Relaxed point defects in CaTi5O11 (Pnma)

Each is one defect in a periodic cell, named by the atoms that it adds and removes. Nearby atoms may have rearranged, and its site needn't be the most stable one. Unless it was free, the lattice is the bulk crystal's, which may come from another functional.

One Ti vacancy (Ca12O132Ti59, charge -4), loosely relaxed in r2SCAN:
203
Lattice="0 0 11.3016 12.0466 0 0 0 17.7914 0" pbc="T T T"
O 1.267 1.34 -0.001
Ti 3.267 1.367 0.005
Ca 1.437 4.554 0.03
Ti 3.259 7.703 0.037
Ti 8.752 10.219 0.008
O 8.546 12.008 0.01
Ca 10.643 13.335 0.027
Ti 5.206 16.418 0.007
Ti 8.769 16.439 0.001
Ti 5.155 10.244 0.077
Ti 7.116 13.311 0.081
O 11.082 0.842 1.881
O 2.897 1.007 1.884
Ti 0.803 1.389 1.884
O 7.286 1.352 1.879
Ti 9.295 1.372 1.879
O 9.506 3.133 1.878
O 0.592 3.186 1.888
Ca 7.439 4.429 1.865
O 5.074 4.455 1.882
O 0.458 5.749 1.887
O 9.489 5.774 1.892
O 7.28 7.548 1.88
Ti 9.29 7.569 1.881
Ti 0.846 7.667 1.883
O 2.914 7.694 1.883
O 11.045 8.059 1.877
O 0.915 9.572 1.89
O 9.096 9.838 1.882
O 5.052 10.223 1.885
Ti 11.319 10.226 1.882
O 11.556 12.046 1.877
O 2.62 12.087 1.852
Ti 1.285 13.121 1.853
Ca 4.55 13.26 1.9
O 6.948 13.368 1.883
O 2.546 14.699 1.886
O 11.278 14.653 1.879
Ti 2.735 16.437 1.884
Ti 11.213 16.411 1.878
O 4.759 16.48 1.884
O 9.128 16.827 1.879
O 0.945 16.992 1.883
Ti 10.97 4.536 1.96
Ti 4.858 4.537 3.709
Ti 3.26 7.696 3.729
Ti 5.157 10.245 3.693
Ca 10.639 13.328 3.716
O 5.056 0.828 3.776
O 8.915 0.987 3.765
O 1.268 1.339 3.77
Ti 3.267 1.366 3.764
Ti 6.83 1.385 3.76
O 3.46 3.151 3.767
O 6.613 3.171 3.756
O 11.115 4.419 3.778
Ca 1.441 4.554 3.777
O 6.557 5.735 3.768
O 3.525 5.83 3.839
O 1.269 7.506 3.778
Ti 6.846 7.541 3.767
O 8.925 7.918 3.769
O 5.096 8.087 3.782
O 3.209 9.742 3.85
Ti 8.752 10.219 3.755
O 10.761 10.243 3.766
O 8.545 12.008 3.767
O 5.493 12.072 3.79
Ti 7.117 13.311 3.842
O 0.933 13.374 3.786
O 5.448 14.63 3.776
O 8.55 14.673 3.769
Ti 5.206 16.417 3.759
Ti 8.769 16.44 3.757
O 10.761 16.491 3.775
O 3.122 16.828 3.772
O 6.973 16.995 3.768
O 6.986 9.672 3.862
Ti 9.286 1.329 5.642
Ti 0.812 1.374 5.646
O 7.291 1.352 5.648
O 0.572 3.173 5.646
Ca 7.447 4.442 5.623
Ti 9.295 7.56 5.65
O 11.086 8.085 5.646
Ti 2.791 10.182 5.617
Ti 11.242 10.259 5.634
O 2.521 11.989 5.643
O 11.503 12.055 5.645
Ti 1.14 13.303 5.608
O 11.453 14.633 5.64
Ti 2.755 16.438 5.646
Ti 11.23 16.416 5.641
O 9.136 16.837 5.647
O 11.087 0.821 5.657
O 2.892 0.982 5.652
O 9.5 3.117 5.66
O 5.102 4.407 5.657
Ti 10.925 4.439 5.719
O 0.53 5.728 5.664
O 9.522 5.774 5.66
Ti 0.814 7.534 5.655
O 7.309 7.503 5.658
O 2.877 7.915 5.673
O 0.947 9.671 5.659
O 9.152 9.842 5.654
O 4.76 10.322 5.689
Ca 4.584 13.271 5.666
O 6.956 13.38 5.651
O 2.559 14.662 5.659
O 4.746 16.463 5.654
O 0.957 16.988 5.654
O 5.06 0.814 7.536
O 8.912 0.966 7.529
Ti 3.263 1.336 7.536
O 1.268 1.357 7.536
Ti 6.833 1.369 7.53
O 3.474 3.122 7.534
O 6.598 3.164 7.526
O 11.125 4.412 7.531
Ti 4.893 4.455 7.475
O 6.561 5.721 7.529
O 3.506 5.786 7.527
O 1.26 7.505 7.536
Ti 6.84 7.521 7.531
Ti 3.267 7.588 7.534
O 8.936 7.92 7.531
O 5.081 8.088 7.533
O 6.995 9.672 7.531
O 3.138 9.797 7.536
Ti 8.788 10.225 7.533
O 10.769 10.248 7.53
Ti 5.222 10.26 7.535
O 8.556 12.009 7.54
O 5.527 12.078 7.538
Ca 10.634 13.346 7.524
O 0.92 13.367 7.534
O 5.449 14.626 7.538
O 8.568 14.676 7.529
Ti 5.205 16.415 7.534
Ti 8.776 16.452 7.529
O 10.764 16.462 7.527
O 3.12 16.836 7.535
O 6.973 16.989 7.527
Ca 1.437 4.463 7.553
Ti 7.139 13.333 7.611
O 11.087 0.82 9.403
O 2.891 0.981 9.419
Ti 9.286 1.33 9.418
Ti 0.811 1.373 9.423
O 7.291 1.351 9.409
O 9.5 3.116 9.405
O 0.569 3.172 9.428
O 5.104 4.409 9.411
Ca 7.446 4.441 9.411
O 0.528 5.727 9.415
O 9.522 5.773 9.416
Ti 0.814 7.533 9.415
O 7.308 7.502 9.403
Ti 9.295 7.558 9.414
O 2.876 7.916 9.395
O 11.086 8.084 9.41
O 0.947 9.671 9.415
O 9.153 9.842 9.41
O 4.76 10.318 9.381
Ti 11.242 10.26 9.431
O 2.524 11.988 9.413
O 11.499 12.053 9.412
Ti 1.146 13.302 9.415
Ca 4.587 13.273 9.441
O 6.959 13.385 9.413
O 11.439 14.633 9.408
O 2.563 14.662 9.401
Ti 2.754 16.439 9.423
Ti 11.228 16.414 9.416
O 4.747 16.463 9.416
O 9.136 16.835 9.41
O 0.957 16.986 9.413
Ti 10.927 4.438 9.491
Ti 2.791 10.179 9.453
Ti 4.852 4.542 11.234
O 3.518 5.833 11.21
O 3.207 9.739 11.221
O 6.985 9.672 11.204
O 5.055 0.828 11.295
O 8.915 0.984 11.295
Ti 6.83 1.386 11.3
O 3.459 3.152 11.3
O 6.618 3.17 11.295
O 11.111 4.413 11.291
O 6.557 5.735 11.292
O 1.267 7.51 11.293
Ti 6.847 7.541 11.296
O 8.925 7.915 11.293
O 5.097 8.085 11.289
O 10.761 10.237 11.298
O 5.5 12.07 11.284
O 0.926 13.385 11.265
O 5.449 14.63 11.3
O 8.549 14.673 11.295
O 10.761 16.49 11.284
O 3.122 16.827 11.297
O 6.973 16.994 11.289

One Ti vacancy (Ca12O132Ti59, charge -3, atomic moments summing to 0.8 μB), loosely relaxed in r2SCAN:
203
Lattice="0 0 11.3016 12.0466 0 0 0 17.7914 0" pbc="T T T"
Ti 3.272 1.37 0.004
Ti 6.835 1.386 0.002
O 3.465 3.152 0.001
O 6.613 3.166 -0.001
Ca 1.438 4.55 0.025
Ti 3.257 7.692 0.037
Ti 8.749 10.21 0.009
O 8.528 12.001 0.006
O 0.969 13.336 0.003
Ca 10.604 13.29 0.003
Ti 5.208 16.419 0.002
Ti 8.77 16.436 0.002
Ti 5.154 10.244 0.072
Ti 7.111 13.31 0.065
O 2.461 12.039 1.836
O 11.09 0.829 1.883
O 2.9 0.997 1.884
Ti 0.809 1.397 1.883
O 7.296 1.351 1.882
Ti 9.301 1.375 1.881
O 9.517 3.135 1.879
O 0.59 3.19 1.885
Ca 7.442 4.435 1.871
O 5.076 4.463 1.885
O 0.467 5.763 1.884
O 9.493 5.783 1.888
O 7.28 7.551 1.882
Ti 9.285 7.576 1.882
Ti 0.842 7.672 1.882
O 2.906 7.705 1.882
O 11.044 8.082 1.877
O 0.908 9.599 1.889
O 9.093 9.836 1.883
O 5.024 10.24 1.882
Ti 11.314 10.229 1.884
O 11.499 12.081 1.883
Ti 1.105 13.268 1.874
Ca 4.563 13.281 1.891
O 6.937 13.374 1.876
O 11.394 14.642 1.876
O 2.53 14.69 1.893
Ti 2.744 16.443 1.884
Ti 11.226 16.424 1.88
O 4.755 16.469 1.882
O 9.142 16.816 1.88
O 0.952 16.995 1.882
Ti 10.972 4.546 1.952
Ti 4.863 4.537 3.72
Ti 3.258 7.687 3.727
Ti 5.154 10.244 3.691
O 5.06 0.82 3.773
O 8.923 0.975 3.766
O 1.272 1.343 3.769
Ti 3.272 1.369 3.764
Ti 6.834 1.385 3.761
O 3.467 3.151 3.77
O 6.607 3.167 3.76
O 11.118 4.434 3.775
Ca 1.441 4.549 3.774
O 6.563 5.734 3.77
O 3.522 5.831 3.84
O 1.267 7.519 3.776
Ti 6.844 7.541 3.77
O 8.924 7.924 3.772
O 5.091 8.089 3.782
O 3.202 9.76 3.841
Ti 8.749 10.211 3.756
O 10.761 10.266 3.771
O 8.528 12.002 3.762
O 5.466 12.079 3.775
O 0.959 13.334 3.762
Ti 7.11 13.309 3.829
Ca 10.601 13.3 3.751
O 5.444 14.63 3.766
O 8.555 14.665 3.763
Ti 5.208 16.419 3.76
Ti 8.77 16.437 3.758
O 10.769 16.466 3.77
O 3.124 16.825 3.771
O 6.978 16.988 3.769
O 6.98 9.675 3.853
Ti 9.292 1.324 5.644
Ti 0.815 1.375 5.646
O 0.568 3.171 5.643
Ca 7.451 4.44 5.63
O 11.085 8.09 5.646
Ti 2.792 10.169 5.612
Ti 11.241 10.256 5.638
Ti 1.147 13.294 5.647
O 6.952 13.376 5.643
O 11.49 14.62 5.614
Ti 2.758 16.442 5.646
Ti 11.239 16.412 5.641
O 9.151 16.826 5.649
O 11.094 0.801 5.663
O 2.896 0.975 5.651
O 7.299 1.35 5.651
O 9.512 3.109 5.656
O 5.106 4.417 5.66
Ti 10.927 4.441 5.712
O 0.537 5.731 5.661
O 9.518 5.771 5.657
Ti 0.812 7.534 5.653
O 7.309 7.508 5.658
Ti 9.295 7.557 5.651
O 2.879 7.931 5.669
O 0.946 9.675 5.662
O 9.154 9.846 5.655
O 4.759 10.325 5.685
O 2.506 11.99 5.65
O 11.512 12.063 5.66
Ca 4.586 13.274 5.662
O 2.548 14.659 5.657
O 4.748 16.455 5.652
O 0.962 16.985 5.652
O 5.065 0.808 7.534
O 8.922 0.954 7.531
Ti 3.268 1.34 7.535
O 1.275 1.36 7.535
Ti 6.836 1.37 7.532
O 3.481 3.124 7.536
O 6.598 3.162 7.53
O 11.127 4.423 7.528
Ca 1.438 4.465 7.549
Ti 4.898 4.461 7.485
O 6.568 5.723 7.533
O 3.507 5.79 7.53
O 1.264 7.513 7.534
Ti 6.841 7.522 7.533
Ti 3.268 7.59 7.533
O 8.936 7.923 7.533
O 5.081 8.093 7.534
O 6.996 9.676 7.533
O 3.145 9.802 7.533
Ti 8.786 10.226 7.534
Ti 5.219 10.259 7.533
O 10.771 10.253 7.533
O 8.561 12.014 7.536
O 5.522 12.078 7.532
O 0.924 13.38 7.531
Ca 10.617 13.361 7.527
O 5.451 14.625 7.533
O 8.563 14.671 7.527
Ti 5.209 16.414 7.532
Ti 8.778 16.448 7.531
O 10.776 16.403 7.533
O 3.122 16.83 7.533
O 6.979 16.983 7.529
Ti 7.135 13.326 7.599
O 11.094 0.799 9.402
O 2.896 0.976 9.419
O 7.299 1.348 9.411
Ti 9.292 1.324 9.42
Ti 0.815 1.375 9.422
O 9.513 3.108 9.405
O 0.566 3.17 9.425
O 5.108 4.416 9.415
Ca 7.45 4.438 9.415
O 0.534 5.73 9.413
O 9.518 5.77 9.414
Ti 0.812 7.534 9.414
O 7.309 7.508 9.407
Ti 9.295 7.555 9.414
O 2.878 7.932 9.397
O 11.085 8.091 9.416
O 0.945 9.675 9.41
O 9.154 9.846 9.412
O 4.759 10.326 9.381
Ti 11.242 10.256 9.429
O 2.506 11.989 9.41
O 11.514 12.063 9.403
Ti 1.148 13.294 9.381
Ca 4.587 13.274 9.428
O 6.955 13.379 9.41
O 2.55 14.658 9.405
Ti 2.759 16.441 9.421
Ti 11.24 16.413 9.424
O 4.748 16.455 9.414
O 9.149 16.825 9.412
O 0.962 16.985 9.413
Ti 10.928 4.44 9.484
Ti 2.793 10.169 9.453
O 11.495 14.619 9.455
Ti 4.859 4.541 11.244
O 3.517 5.833 11.216
O 6.981 9.673 11.213
O 3.202 9.757 11.223
O 5.06 0.82 11.296
O 8.923 0.975 11.298
O 1.272 1.344 11.3
O 11.114 4.429 11.289
O 6.562 5.734 11.297
O 1.266 7.523 11.292
Ti 6.844 7.541 11.297
O 8.924 7.923 11.293
O 5.091 8.088 11.284
O 10.761 10.269 11.296
O 5.472 12.078 11.29
O 5.445 14.63 11.298
O 8.559 14.663 11.295
O 10.769 16.473 11.292
O 3.124 16.822 11.297
O 6.979 16.986 11.291

One interstitial O atom (Ca12O133Ti60, charge -2), loosely relaxed in r2SCAN:
205
Lattice="0 0 11.3016 12.0466 0 0 0 17.7914 0" pbc="T T T"
O 5.054 0.799 0.012
Ti 3.257 1.324 0.009
O 1.264 1.372 0
Ca 1.425 4.404 0.035
O 11.107 4.385 0.007
O 3.479 5.773 -0.001
O 1.273 7.598 0.032
Ti 3.277 7.568 0.021
O 3.142 9.831 0.005
Ti 8.79 10.238 0.01
Ti 5.208 10.263 0.038
O 5.492 12.067 0.023
Ti 7.133 13.331 0.075
O 1.054 11.127 0.964
Ti 1.094 12.972 1.706
O 11.113 8.144 1.759
Ti 11.495 10.346 1.786
O 2.478 14.624 1.841
O 11.071 0.83 1.873
O 2.888 1.015 1.882
Ti 0.801 1.371 1.891
O 7.283 1.362 1.875
Ti 9.288 1.357 1.881
O 9.491 3.138 1.909
O 0.559 3.167 1.928
O 5.106 4.428 1.868
Ca 7.47 4.488 1.852
O 0.503 5.708 1.855
O 9.55 5.816 1.873
Ti 0.826 7.527 1.921
O 7.317 7.523 1.864
Ti 9.333 7.614 1.859
O 2.906 7.88 1.898
O 9.095 9.837 1.856
O 4.725 10.217 1.879
Ti 2.595 10.312 1.862
O 11.214 12.183 1.915
O 6.97 13.399 1.88
Ca 4.611 13.462 1.918
O 11.401 14.659 1.881
Ti 2.697 16.348 1.875
O 4.724 16.372 1.879
Ti 11.222 16.405 1.872
O 9.126 16.836 1.872
O 0.94 17.003 1.87
Ti 10.934 4.471 1.98
O 2.809 12.097 2.192
O 0.98 9.428 2.49
Ti 4.914 4.432 3.681
Ti 6.857 7.534 3.746
O 8.952 7.929 3.748
O 6.993 9.682 3.75
Ti 8.81 10.236 3.706
Ti 5.213 10.26 3.726
O 10.784 10.271 3.719
O 0.891 13.267 3.717
Ca 10.566 13.415 3.729
O 6.957 17.005 3.75
O 5.045 0.806 3.754
O 8.904 0.973 3.76
O 1.264 1.306 3.771
Ti 3.252 1.353 3.755
Ti 6.817 1.367 3.757
O 3.463 3.138 3.764
O 6.582 3.167 3.752
O 11.117 4.479 3.79
Ca 1.438 4.601 3.808
O 6.591 5.729 3.754
O 3.591 5.797 3.777
O 1.325 7.233 3.823
Ti 3.293 7.58 3.773
O 5.096 8.091 3.778
O 3.167 9.814 3.789
O 8.548 12.019 3.771
O 5.534 12.057 3.753
Ti 7.139 13.316 3.848
O 5.459 14.631 3.813
O 8.526 14.699 3.785
Ti 5.189 16.42 3.76
Ti 8.76 16.471 3.755
O 10.75 16.458 3.771
O 3.107 16.806 3.759
Ti 1.097 13.31 5.5
O 11.08 0.809 5.642
O 2.89 0.974 5.647
Ti 9.283 1.338 5.643
Ti 0.805 1.374 5.642
O 7.284 1.362 5.642
O 9.5 3.119 5.643
O 0.557 3.168 5.633
O 5.107 4.422 5.647
Ca 7.463 4.454 5.622
O 7.313 7.532 5.635
Ti 9.302 7.57 5.635
O 11.103 8.084 5.62
O 0.959 9.658 5.611
O 9.166 9.848 5.62
Ti 2.767 10.209 5.633
Ti 11.241 10.258 5.58
O 2.516 11.989 5.627
O 11.5 12.059 5.635
O 11.501 14.63 5.635
O 2.52 14.659 5.608
Ti 2.742 16.434 5.633
Ti 11.23 16.425 5.639
O 4.733 16.454 5.649
O 9.127 16.841 5.643
O 9.523 5.783 5.682
Ti 0.822 7.509 5.667
O 2.906 7.931 5.665
O 4.756 10.278 5.655
Ca 4.573 13.3 5.657
O 6.945 13.348 5.657
O 0.949 16.994 5.662
Ti 10.928 4.445 5.75
O 0.512 5.709 5.765
Ti 4.898 4.443 7.449
O 5.059 0.805 7.532
O 8.908 0.976 7.526
Ti 3.261 1.324 7.529
O 1.267 1.373 7.533
Ti 6.825 1.37 7.528
O 3.491 3.112 7.532
O 6.578 3.168 7.534
O 6.574 5.732 7.508
O 3.493 5.778 7.52
Ti 6.84 7.529 7.517
Ti 3.271 7.566 7.549
O 8.933 7.94 7.519
O 5.072 8.095 7.537
O 6.985 9.689 7.518
O 3.131 9.848 7.543
Ti 8.795 10.225 7.511
Ti 5.214 10.264 7.536
O 10.775 10.262 7.509
O 8.555 12.008 7.519
O 5.474 12.063 7.541
O 0.936 13.335 7.523
Ca 10.623 13.318 7.497
O 5.456 14.626 7.531
O 8.561 14.672 7.528
Ti 5.2 16.417 7.527
Ti 8.767 16.455 7.522
O 10.755 16.463 7.514
O 3.115 16.831 7.527
O 6.969 16.993 7.519
Ca 1.431 4.421 7.579
O 11.107 4.378 7.56
O 1.283 7.537 7.551
Ti 7.146 13.338 7.605
Ti 1.112 13.351 9.325
O 11.078 0.814 9.404
O 2.886 0.959 9.416
O 7.287 1.345 9.41
Ti 9.28 1.34 9.412
Ti 0.804 1.366 9.417
O 9.482 3.126 9.427
O 0.563 3.165 9.431
O 5.096 4.461 9.407
Ca 7.453 4.474 9.391
O 9.531 5.79 9.422
Ti 0.817 7.53 9.438
O 7.303 7.521 9.396
Ti 9.301 7.58 9.405
O 2.903 7.916 9.431
O 11.097 8.094 9.399
O 0.962 9.685 9.389
O 9.156 9.858 9.398
Ti 2.757 10.24 9.435
O 4.744 10.273 9.427
Ti 11.245 10.275 9.4
O 2.527 12.018 9.439
O 11.5 12.069 9.42
Ca 4.587 13.323 9.435
O 6.95 13.34 9.404
O 11.465 14.635 9.353
O 2.549 14.675 9.377
Ti 11.223 16.423 9.401
Ti 2.749 16.453 9.415
O 4.741 16.457 9.412
O 9.132 16.845 9.401
O 0.946 16.994 9.411
Ti 10.914 4.442 9.511
O 0.544 5.734 9.451
Ti 4.894 4.449 11.217
O 8.909 0.98 11.296
Ti 6.821 1.373 11.298
O 3.494 3.112 11.274
O 6.575 3.169 11.279
O 6.575 5.732 11.284
Ti 6.845 7.533 11.289
O 8.919 7.938 11.274
O 5.073 8.085 11.298
O 6.979 9.685 11.276
O 10.768 10.222 11.278
O 8.549 12.02 11.291
Ca 10.577 13.429 11.282
O 0.895 13.5 11.273
O 5.473 14.632 11.261
O 8.528 14.698 11.272
Ti 5.195 16.422 11.299
O 10.753 16.438 11.272
Ti 8.764 16.471 11.293
O 3.111 16.823 11.299
O 6.963 17.003 11.295

One interstitial O atom (Ca12O133Ti60, charge -1, atomic moments summing to 0.9 μB), loosely relaxed in r2SCAN:
205
Lattice="0 0 11.3016 12.0466 0 0 0 17.7914 0" pbc="T T T"
O 5.056 0.79 0.017
Ti 3.259 1.326 0.008
Ca 1.433 4.406 0.025
O 11.116 4.405 0.002
O 1.274 7.606 0.017
Ti 3.279 7.565 0.016
O 3.151 9.862 0.005
Ti 5.213 10.268 0.021
O 5.486 12.068 0.023
O 0.908 13.279 0.003
O 3.11 16.824 0.002
O 6.966 16.997 0
Ti 7.137 13.336 0.072
O 1.031 11.149 0.955
O 11.116 8.138 1.787
Ti 11.36 10.364 1.811
Ti 1.105 13.028 1.825
O 2.427 14.631 1.828
O 11.498 14.642 1.848
O 11.074 0.815 1.882
O 2.887 1.002 1.882
Ti 9.29 1.349 1.88
Ti 0.799 1.37 1.889
O 7.288 1.363 1.877
O 9.5 3.132 1.904
O 0.554 3.168 1.917
O 5.1 4.442 1.869
Ca 7.465 4.472 1.853
O 0.533 5.723 1.856
O 9.546 5.806 1.869
Ti 0.819 7.526 1.896
O 7.322 7.53 1.865
Ti 9.331 7.596 1.862
O 2.9 7.9 1.887
O 9.15 9.864 1.859
O 4.728 10.217 1.88
Ti 2.684 10.346 1.869
O 6.972 13.4 1.878
Ca 4.623 13.51 1.913
O 4.713 16.338 1.88
Ti 2.692 16.366 1.874
Ti 11.23 16.395 1.872
O 9.135 16.827 1.875
O 0.938 17.01 1.873
Ti 10.93 4.457 1.97
O 11.159 12.179 1.953
O 2.819 12.125 2.206
O 0.979 9.565 2.368
O 5.045 0.796 3.749
Ti 4.904 4.445 3.68
O 6.588 5.728 3.749
Ti 6.853 7.529 3.746
O 8.951 7.93 3.748
O 6.998 9.683 3.735
Ti 8.804 10.239 3.725
O 10.781 10.245 3.738
Ti 5.224 10.262 3.737
O 5.534 12.058 3.745
O 0.872 13.25 3.737
O 6.957 17.003 3.749
O 8.907 0.965 3.761
O 1.265 1.318 3.769
Ti 3.254 1.349 3.755
Ti 6.815 1.368 3.758
O 3.469 3.133 3.763
O 6.568 3.165 3.753
O 11.123 4.475 3.776
Ca 1.439 4.55 3.795
O 3.547 5.799 3.767
O 1.298 7.377 3.796
Ti 3.286 7.585 3.76
O 5.091 8.094 3.774
O 3.165 9.829 3.776
O 8.557 12.022 3.783
Ti 7.139 13.314 3.85
Ca 10.557 13.456 3.758
O 5.464 14.631 3.821
O 8.516 14.703 3.786
Ti 5.19 16.421 3.765
O 10.755 16.406 3.767
Ti 8.758 16.474 3.758
O 3.104 16.802 3.757
Ti 1.104 13.307 5.543
O 11.081 0.796 5.644
O 2.89 0.964 5.647
Ti 9.283 1.334 5.645
Ti 0.804 1.371 5.644
O 7.287 1.36 5.642
O 9.51 3.115 5.644
O 0.549 3.165 5.637
O 5.103 4.438 5.643
Ca 7.462 4.45 5.62
O 7.311 7.534 5.633
Ti 9.301 7.565 5.635
O 11.1 8.089 5.64
O 0.959 9.675 5.62
O 9.156 9.85 5.627
Ti 2.766 10.203 5.633
O 4.758 10.279 5.647
Ti 11.237 10.26 5.599
O 2.515 11.99 5.633
O 11.49 12.062 5.649
O 2.508 14.656 5.608
Ti 2.74 16.438 5.636
Ti 11.23 16.424 5.645
O 4.728 16.451 5.649
O 9.137 16.837 5.647
Ti 10.928 4.446 5.738
O 0.536 5.718 5.715
O 9.52 5.78 5.664
Ti 0.818 7.518 5.662
O 2.905 7.937 5.657
Ca 4.577 13.298 5.657
O 6.945 13.339 5.658
O 11.515 14.628 5.651
O 0.948 16.993 5.659
Ti 4.899 4.444 7.447
O 5.056 0.797 7.536
O 8.909 0.968 7.528
Ti 3.261 1.328 7.529
O 1.269 1.366 7.532
Ti 6.822 1.368 7.53
O 3.491 3.112 7.528
O 6.571 3.164 7.53
O 11.116 4.417 7.546
O 6.578 5.728 7.51
O 3.494 5.78 7.523
O 1.283 7.535 7.544
Ti 6.841 7.525 7.517
Ti 3.273 7.566 7.542
O 8.929 7.935 7.52
O 5.074 8.095 7.531
O 6.985 9.688 7.518
O 3.137 9.848 7.535
Ti 8.788 10.224 7.515
O 10.772 10.246 7.512
Ti 5.217 10.262 7.532
O 8.56 12.009 7.525
O 5.475 12.061 7.54
O 0.937 13.329 7.514
Ca 10.603 13.342 7.502
O 5.452 14.623 7.53
O 8.554 14.672 7.531
Ti 5.198 16.414 7.528
O 10.761 16.423 7.528
Ti 8.765 16.455 7.527
O 3.111 16.816 7.53
O 6.968 16.988 7.522
Ca 1.435 4.437 7.566
Ti 7.144 13.333 7.605
Ti 1.108 13.333 9.304
O 11.08 0.801 9.404
O 2.888 0.957 9.416
O 7.29 1.345 9.412
Ti 9.282 1.338 9.413
Ti 0.804 1.367 9.415
O 9.495 3.122 9.419
O 0.554 3.165 9.419
O 5.098 4.462 9.407
Ca 7.457 4.469 9.389
O 0.55 5.735 9.448
O 9.53 5.788 9.422
Ti 0.816 7.529 9.428
O 7.303 7.522 9.4
Ti 9.299 7.574 9.405
O 2.904 7.931 9.426
O 11.097 8.101 9.403
O 0.962 9.695 9.387
O 9.148 9.855 9.399
Ti 2.761 10.232 9.424
O 4.751 10.266 9.421
Ti 11.242 10.267 9.39
O 2.536 12.014 9.399
O 11.494 12.07 9.386
Ca 4.585 13.331 9.434
O 6.947 13.339 9.405
O 11.522 14.629 9.41
O 2.509 14.674 9.428
O 4.734 16.442 9.415
Ti 11.23 16.424 9.411
Ti 2.745 16.455 9.419
O 9.136 16.837 9.406
O 0.947 17.001 9.415
Ti 10.919 4.444 9.503
Ti 4.897 4.449 11.215
O 8.911 0.974 11.297
O 1.266 1.375 11.3
Ti 6.823 1.371 11.299
O 3.498 3.11 11.276
O 6.569 3.165 11.282
O 6.578 5.729 11.288
O 3.478 5.776 11.295
Ti 6.844 7.528 11.291
O 8.925 7.94 11.279
O 5.073 8.087 11.294
O 6.98 9.683 11.293
Ti 8.78 10.233 11.3
O 10.761 10.256 11.269
O 8.541 12.014 11.283
Ca 10.575 13.376 11.286
O 5.481 14.633 11.258
O 8.545 14.686 11.274
Ti 5.198 16.424 11.298
O 10.756 16.441 11.28
Ti 8.766 16.463 11.295
